Relaxed structures from a DFT study of the 1/2⟨111⟩ 71° mixed dislocation in Fe (Im-3m)

They can include metastable forms and reference structures, such as a clean host or a free molecule. Learned potentials proposed many of the starting structures, and made any amorphous part.

A clean dipole's atoms and cell (Fe203, net moment 461.8 μB), relaxed in RPBE:
203
Lattice="34.2054 0 -0.4131 1.1367 28.323 0.3981 0 0 2.4786" pbc="T T T"
Fe 33.641 7.998 -0.189
Fe 30.087 9.916 -0.169
Fe 33.464 12.103 -0.221
Fe 23.093 1.783 -0.111
Fe 26.685 3.799 -0.086
Fe 19.518 3.851 -0.122
Fe 33.916 3.989 -0.066
Fe 23.115 5.803 -0.097
Fe 30.218 5.871 -0.11
Fe 16.01 5.958 -0.09
Fe 26.638 7.822 -0.114
Fe 19.623 7.881 -0.067
Fe 23.137 9.845 -0.083
Fe 26.601 11.868 -0.13
Fe 34.084 0.05 0.009
Fe 30.343 1.886 -0.045
Fe 12.679 8.117 0.022
Fe 16.231 10.035 -0.009
Fe 19.704 11.963 -0.039
Fe 12.887 12.249 0.031
Fe 6.164 8.371 0.066
Fe 2.72 10.216 0.147
Fe 9.461 10.369 0.073
Fe 6.064 12.42 0.115
Fe 24.068 22.115 0.186
Fe 20.404 24.229 0.16
Fe 20.56 28.186 0.23
Fe 3.237 6.107 0.299
Fe 24.202 26.094 0.272
Fe 27.871 28.121 0.34
Fe 3.502 2.163 0.432
Fe 27.98 24.14 0.387
Fe 31.614 26.261 0.408
Fe 7.211 0.233 0.509
Fe 7.206 4.239 0.507
Fe 31.852 22.31 0.523
Fe 14.531 0.049 0.607
Fe 10.914 2.169 0.588
Fe 32.385 9.998 0.626
Fe 32.29 14.108 0.623
Fe 32.184 18.23 0.63
Fe 25.501 1.782 0.742
Fe 18.26 1.89 0.669
Fe 21.909 3.804 0.716
Fe 29.081 3.842 0.748
Fe 14.696 4.002 0.68
Fe 25.478 5.798 0.728
Fe 18.385 5.889 0.733
Fe 32.6 5.938 0.707
Fe 11.171 6.122 0.719
Fe 21.958 7.834 0.744
Fe 28.978 7.858 0.693
Fe 25.457 9.835 0.716
Fe 28.901 11.918 0.663
Fe 25.443 13.879 0.712
Fe 28.854 15.995 0.667
Fe 25.434 17.898 0.713
Fe 22.212 20.09 0.72
Fe 28.647 20.113 0.699
Fe 32.783 1.971 0.795
Fe 14.977 8.025 0.805
Fe 18.521 9.953 0.791
Fe 21.994 11.895 0.761
Fe 15.153 12.146 0.834
Fe 18.591 14.064 0.797
Fe 22.021 15.97 0.756
Fe 15.22 16.275 0.825
Fe 18.688 18.195 0.789
Fe 11.7 10.242 0.876
Fe 4.96 10.352 0.948
Fe 8.348 12.427 0.906
Fe 11.78 14.354 0.861
Fe 8.349 16.466 0.905
Fe 11.82 18.439 0.868
Fe 4.869 18.467 0.948
Fe 15.349 20.378 0.858
Fe 8.348 20.513 0.907
Fe 19.031 22.289 0.898
Fe 4.799 22.505 0.912
Fe 11.894 22.491 0.905
Fe 1.156 24.42 0.883
Fe 15.53 24.406 0.943
Fe 8.349 24.541 0.908
Fe 4.73 26.508 0.871
Fe 11.965 26.504 0.947
Fe 1.741 8.093 1.006
Fe 8.27 8.38 0.95
Fe 1.525 12.217 0.993
Fe 4.908 14.411 0.959
Fe 1.456 16.327 1.003
Fe 1.33 20.408 0.967
Fe 22.903 24.131 1.046
Fe 19.268 26.252 1.014
Fe 23 28.119 1.088
Fe 2.167 4.084 1.197
Fe 5.817 6.205 1.206
Fe 26.673 26.097 1.16
Fe 30.315 28.189 1.194
Fe 2.331 0.139 1.269
Fe 5.974 2.23 1.303
Fe 26.833 22.122 1.258
Fe 34.251 22.389 1.342
Fe 30.479 24.243 1.266
Fe 34.069 26.356 1.254
Fe 9.646 0.207 1.375
Fe 13.378 2.073 1.448
Fe 9.745 4.195 1.418
Fe 34.559 14.22 1.426
Fe 34.465 18.33 1.423
Fe 20.681 1.821 1.516
Fe 17.116 3.92 1.52
Fe 27.846 5.822 1.55
Fe 31.315 7.919 1.495
Fe 27.775 9.86 1.514
Fe 31.188 12.001 1.459
Fe 27.736 13.916 1.503
Fe 31.119 16.111 1.469
Fe 27.683 17.975 1.514
Fe 24.372 19.945 1.513
Fe 30.904 20.235 1.456
Fe 27.916 1.819 1.591
Fe 24.296 3.785 1.555
Fe 31.489 3.908 1.579
Fe 20.751 5.834 1.557
Fe 13.615 6.036 1.564
Fe 24.297 7.814 1.556
Fe 17.296 7.947 1.604
Fe 20.824 9.886 1.594
Fe 24.296 11.86 1.557
Fe 17.424 12.05 1.637
Fe 20.864 13.971 1.601
Fe 24.296 15.899 1.556
Fe 17.491 16.179 1.628
Fe 20.944 18.083 1.586
Fe 10.432 8.235 1.741
Fe 13.956 10.13 1.673
Fe 7.21 10.429 1.749
Fe 10.623 12.355 1.706
Fe 14.053 14.261 1.665
Fe 7.201 14.448 1.75
Fe 10.65 16.431 1.701
Fe 14.123 18.373 1.671
Fe 7.188 18.491 1.746
Fe 17.667 20.3 1.656
Fe 10.687 20.492 1.718
Fe 21.476 22.203 1.744
Fe 14.26 22.437 1.729
Fe 7.167 22.528 1.734
Fe 3.565 24.485 1.715
Fe 10.736 24.522 1.747
Fe 7.144 26.545 1.72
Fe 3.996 8.215 1.763
Fe 0.46 10.097 1.832
Fe 3.79 12.333 1.795
Fe 3.743 16.41 1.799
Fe 3.666 20.469 1.769
Fe 17.95 24.323 1.783
Fe 14.386 26.435 1.794
Fe 0.794 6.017 1.939
Fe 21.732 26.156 1.875
Fe 18.115 28.276 1.856
Fe 25.442 24.087 1.957
Fe 29.145 26.164 2.031
Fe 25.435 28.094 1.954
Fe 32.767 28.278 2.041
Fe 4.775 0.207 2.123
Fe 1.033 2.066 2.055
Fe 4.667 4.187 2.076
Fe 32.936 24.339 2.115
Fe 12.086 0.139 2.233
Fe 8.444 2.232 2.192
Fe 33.209 20.33 2.238
Fe 29.409 22.22 2.163
Fe 15.827 1.977 2.301
Fe 12.243 4.096 2.303
Fe 8.582 6.211 2.28
Fe 30.019 14.001 2.3
Fe 26.58 15.907 2.347
Fe 33.386 16.224 2.269
Fe 29.924 18.112 2.315
Fe 23.148 13.901 2.399
Fe 19.756 16.076 2.431
Fe 23.183 17.956 2.389
Fe 26.478 19.957 2.396
Fe 19.965 20.208 2.44
Fe 16.322 14.162 2.47
Fe 9.496 14.425 2.541
Fe 12.94 16.362 2.501
Fe 16.413 18.29 2.471
Fe 9.507 18.481 2.545
Fe 13.021 20.444 2.529
Fe 5.961 24.528 2.548
Fe 2.303 26.442 2.508
Fe 2.625 14.326 2.641
Fe 6.043 16.459 2.592
Fe 2.558 18.411 2.63
Fe 6.007 20.505 2.575
Fe 16.636 22.367 2.552
Fe 2.427 22.456 2.572
Fe 9.531 22.524 2.559
Fe 13.127 24.475 2.584
Fe 16.819 26.348 2.64
Fe 9.553 26.543 2.573

A clean dipole's atoms and cell (Fe203, net moment 461.8 μB), relaxed in RPBE:
203
Lattice="34.2047 0 -0.4131 1.2261 28.3238 0.4294 0 0 2.4786" pbc="T T T"
Fe 34.343 7.995 -0.174
Fe 30.794 9.915 -0.152
Fe 34.178 12.1 -0.204
Fe 23.774 1.78 -0.103
Fe 20.204 3.847 -0.113
Fe 27.372 3.798 -0.076
Fe 23.808 5.8 -0.084
Fe 30.911 5.87 -0.098
Fe 16.7 5.954 -0.079
Fe 27.338 7.82 -0.099
Fe 20.324 7.877 -0.052
Fe 23.844 9.842 -0.067
Fe 27.314 11.867 -0.113
Fe 23.866 13.896 -0.061
Fe 31.023 1.885 -0.04
Fe 13.386 8.119 0.039
Fe 16.94 10.033 0.008
Fe 20.417 11.958 -0.021
Fe 13.604 12.252 0.047
Fe 6.886 8.358 0.075
Fe 10.176 10.374 0.087
Fe 6.779 12.413 0.131
Fe 3.433 10.207 0.162
Fe 24.846 22.114 0.231
Fe 21.163 24.223 0.192
Fe 3.92 6.1 0.305
Fe 24.966 26.092 0.308
Fe 21.326 28.183 0.265
Fe 0.552 0.045 0.423
Fe 4.175 2.156 0.432
Fe 0.394 3.986 0.354
Fe 28.742 24.143 0.422
Fe 32.374 26.261 0.44
Fe 28.638 28.121 0.377
Fe 7.881 0.229 0.506
Fe 7.875 4.234 0.505
Fe 32.599 22.308 0.548
Fe 15.204 0.047 0.608
Fe 11.587 2.169 0.588
Fe 33.093 9.995 0.643
Fe 33.008 14.107 0.641
Fe 32.911 18.23 0.649
Fe 18.94 1.886 0.675
Fe 22.596 3.8 0.726
Fe 15.377 4 0.686
Fe 26.172 5.796 0.74
Fe 19.077 5.884 0.745
Fe 33.292 5.936 0.718
Fe 11.848 6.125 0.723
Fe 29.679 7.857 0.707
Fe 26.164 9.833 0.733
Fe 29.614 11.917 0.681
Fe 26.161 13.877 0.731
Fe 29.575 15.998 0.688
Fe 26.158 17.897 0.734
Fe 22.935 20.077 0.738
Fe 29.373 20.119 0.716
Fe 26.183 1.781 0.75
Fe 33.461 1.968 0.799
Fe 29.767 3.841 0.757
Fe 22.658 7.831 0.759
Fe 15.679 8.023 0.821
Fe 19.229 9.949 0.808
Fe 22.707 11.891 0.779
Fe 19.309 14.059 0.815
Fe 22.742 15.962 0.777
Fe 15.944 16.274 0.843
Fe 19.414 18.189 0.808
Fe 12.414 10.248 0.891
Fe 15.868 12.146 0.851
Fe 9.063 12.427 0.922
Fe 12.5 14.356 0.878
Fe 9.073 16.464 0.923
Fe 12.551 18.439 0.887
Fe 16.086 20.377 0.878
Fe 9.085 20.51 0.927
Fe 19.781 22.286 0.924
Fe 5.543 22.5 0.936
Fe 12.638 22.49 0.928
Fe 1.908 24.415 0.911
Fe 9.099 24.538 0.932
Fe 5.485 26.503 0.899
Fe 2.446 8.086 1.022
Fe 8.993 8.383 0.956
Fe 5.675 10.341 0.961
Fe 2.241 12.21 1.009
Fe 5.627 14.405 0.976
Fe 2.18 16.322 1.02
Fe 5.599 18.463 0.967
Fe 2.066 20.404 0.988
Fe 16.282 24.405 0.97
Fe 20.03 26.248 1.047
Fe 12.721 26.503 0.974
Fe 23.667 24.126 1.082
Fe 23.767 28.116 1.125
Fe 2.846 4.078 1.201
Fe 6.481 6.198 1.201
Fe 27.437 26.098 1.196
Fe 31.081 28.189 1.229
Fe 3.002 0.133 1.268
Fe 6.646 2.224 1.302
Fe 27.603 22.123 1.297
Fe 31.237 24.244 1.297
Fe 34.826 26.353 1.285
Fe 10.316 0.205 1.373
Fe 10.417 4.195 1.416
Fe 34.995 22.385 1.366
Fe 21.362 1.817 1.523
Fe 14.053 2.072 1.451
Fe 17.8 3.916 1.528
Fe 32.016 7.918 1.51
Fe 28.483 9.859 1.53
Fe 31.902 11.999 1.477
Fe 28.454 13.917 1.522
Fe 31.84 16.112 1.489
Fe 28.406 17.981 1.536
Fe 25.088 19.938 1.542
Fe 31.635 20.236 1.475
Fe 28.598 1.818 1.598
Fe 24.983 3.783 1.565
Fe 32.175 3.906 1.587
Fe 21.444 5.83 1.569
Fe 28.539 5.821 1.562
Fe 14.302 6.035 1.573
Fe 24.997 7.811 1.57
Fe 17.996 7.943 1.619
Fe 21.531 9.882 1.61
Fe 25.009 11.857 1.574
Fe 21.582 13.965 1.62
Fe 25.018 15.894 1.575
Fe 18.214 16.175 1.646
Fe 21.668 18.073 1.607
Fe 14.667 10.131 1.689
Fe 18.138 12.047 1.654
Fe 11.339 12.358 1.721
Fe 14.773 14.261 1.682
Fe 11.375 16.43 1.718
Fe 14.853 18.372 1.689
Fe 18.403 20.297 1.676
Fe 11.424 20.49 1.738
Fe 4.315 24.48 1.741
Fe 7.9 26.541 1.747
Fe 4.708 8.203 1.781
Fe 11.146 8.244 1.759
Fe 1.171 10.092 1.848
Fe 7.924 10.424 1.763
Fe 4.506 12.324 1.81
Fe 7.921 14.444 1.767
Fe 4.468 16.405 1.817
Fe 7.918 18.488 1.765
Fe 4.403 20.464 1.79
Fe 22.235 22.196 1.775
Fe 15.005 22.436 1.753
Fe 7.91 22.525 1.757
Fe 18.706 24.321 1.812
Fe 11.486 24.521 1.772
Fe 15.142 26.435 1.823
Fe 1.484 6.014 1.949
Fe 1.073 14.215 1.856
Fe 0.988 18.327 1.855
Fe 22.496 26.152 1.909
Fe 18.879 28.273 1.89
Fe 26.208 24.087 1.993
Fe 26.201 28.093 1.992
Fe 5.445 0.2 2.121
Fe 1.709 2.061 2.058
Fe 5.341 4.179 2.076
Fe 33.689 24.336 2.144
Fe 29.908 26.166 2.065
Fe 33.531 28.277 2.075
Fe 12.757 0.138 2.232
Fe 9.117 2.229 2.19
Fe 30.163 22.221 2.192
Fe 16.505 1.974 2.305
Fe 12.92 4.098 2.306
Fe 9.238 6.207 2.268
Fe 30.736 14.002 2.319
Fe 34.108 16.222 2.288
Fe 30.648 18.115 2.335
Fe 33.944 20.327 2.258
Fe 27.302 15.908 2.367
Fe 23.906 17.947 2.41
Fe 27.195 19.964 2.422
Fe 17.041 14.16 2.488
Fe 20.478 16.069 2.45
Fe 13.665 16.362 2.518
Fe 17.141 18.288 2.49
Fe 20.696 20.202 2.458
Fe 13.758 20.444 2.549
Fe 3.06 26.437 2.537
Fe 10.215 14.425 2.558
Fe 6.767 16.455 2.61
Fe 3.287 18.407 2.649
Fe 10.238 18.48 2.564
Fe 6.744 20.501 2.596
Fe 17.382 22.366 2.576
Fe 3.171 22.452 2.596
Fe 10.274 22.522 2.581
Fe 6.711 24.524 2.573
Fe 13.878 24.474 2.61
Fe 10.309 26.541 2.6
Fe 3.345 14.32 2.657
Fe 17.578 26.346 2.671
